Relaxed surfaces of Ra2ErO3Cl (P4/nmm)

Miller indices refer to the conventional cell with roughly a = 4.4 Å, c = 15.2 Å. A slab's termination, or an adsorbate's site, needn't be the most stable one. Unless it was free, the lattice is the bulk crystal's, which may come from another functional.

A (001) slab (2 Cl, 2 Er, 6 O and 4 Ra atoms), relaxed in r2SCAN with the first 4 atoms held:
14
Lattice="4.4158 0 0 0 4.4158 0 0 0 28.8261" pbc="T T F"
Ra 3.312 3.312 12.954
O 1.104 1.104 13.208
O 3.312 3.312 15.618
Ra 1.104 1.104 15.872
Cl 1.104 1.104 7.969
Ra 3.312 3.312 9.031
O 3.312 1.104 10.774
O 1.104 3.312 10.774
Er 1.104 1.104 11.095
Er 3.312 3.312 17.731
O 3.312 1.104 18.052
O 1.104 3.312 18.052
Ra 1.104 1.104 19.795
Cl 3.312 3.312 20.857

A (001) slab (4 Cl, 4 Er, 12 O and 8 Ra atoms), relaxed in r2SCAN with the first 14 atoms held:
28
Lattice="4.4158 0 0 0 4.4158 0 0 0 44.1055" pbc="T T F"
O 3.312 3.312 15.618
Ra 1.104 1.104 15.872
Er 3.312 3.312 17.727
O 3.312 1.104 18.052
O 1.104 3.312 18.052
Ra 1.104 1.104 19.801
Cl 3.312 3.312 20.866
Cl 1.104 1.104 23.239
Ra 3.312 3.312 24.305
O 3.312 1.104 26.054
O 1.104 3.312 26.054
Er 1.104 1.104 26.379
Ra 3.312 3.312 28.233
O 1.104 1.104 28.487
Cl 1.104 1.104 7.971
Ra 3.312 3.312 9.033
O 3.312 1.104 10.774
O 1.104 3.312 10.774
Er 1.104 1.104 11.094
Ra 3.312 3.312 12.957
O 1.104 1.104 13.206
O 3.312 3.312 30.899
Ra 1.104 1.104 31.148
Er 3.312 3.312 33.012
O 3.312 1.104 33.331
O 1.104 3.312 33.331
Ra 1.104 1.104 35.073
Cl 3.312 3.312 36.135
